Relaxed point defects in AlAs (F-43m)

Each is one defect in a periodic cell, named by the atoms that it adds and removes. Nearby atoms may have rearranged, and its site needn't be the most stable one. Unless it was free, the lattice is the bulk crystal's, which may come from another functional.

One Al vacancy (Al31As32, net moment 1.5 μB), relaxed in r2SCAN:
63
Lattice="0 11.3568 0 -11.3568 0 0 -11.3568 11.3568 11.3568" pbc="T T T"
Al -5.678 0 0
Al -8.555 2.802 0.01
Al -5.678 5.678 0
Al 0 5.678 0
Al -2.802 8.555 0.01
As -10.004 1.353 1.353
As -4.255 1.419 1.419
As -7.105 4.252 1.421
As -1.419 4.255 1.419
As -9.938 7.102 1.419
As -4.252 7.105 1.421
As -7.102 9.938 1.419
As -1.353 10.004 1.353
Al -11.347 2.802 2.802
Al -5.679 2.834 2.834
Al -8.523 5.678 2.834
Al -2.834 5.679 2.834
Al -5.678 8.523 2.834
Al -11.367 8.555 2.802
Al -2.802 11.347 2.802
Al -8.555 11.367 2.802
As -9.936 4.252 4.252
As -4.259 4.259 4.259
As -12.778 7.105 4.252
As -7.098 7.098 4.259
As -9.938 9.938 4.255
As -4.252 9.936 4.252
As -12.776 12.776 4.255
As -7.105 12.778 4.252
Al -11.357 5.678 5.678
Al -5.678 5.678 5.678
Al -14.191 8.523 5.678
Al -8.523 8.523 5.679
Al -11.357 11.357 5.678
Al -5.678 11.357 5.678
Al -14.191 14.191 5.679
Al -8.523 14.191 5.678
As -15.615 7.098 7.098
As -9.936 7.105 7.105
As -12.776 9.938 7.102
As -7.105 9.936 7.105
As -15.609 12.778 7.105
As -9.938 12.776 7.102
As -12.778 15.609 7.105
As -7.098 15.615 7.098
Al -17.035 8.523 8.523
Al -17.035 14.191 8.523
Al -14.191 17.035 8.523
Al -8.523 17.035 8.523
Al -11.347 8.555 8.555
Al -8.555 11.347 8.555
Al -14.158 11.367 8.555
Al -11.367 14.158 8.555
As -15.612 9.938 9.938
As -18.459 12.776 9.938
As -15.609 15.609 9.936
As -9.938 15.612 9.938
As -18.462 18.462 9.936
As -12.776 18.459 9.938
As -10.004 10.004 10.004
As -12.71 12.71 10.004
Al -14.158 14.158 11.347
Al -19.912 19.912 11.347
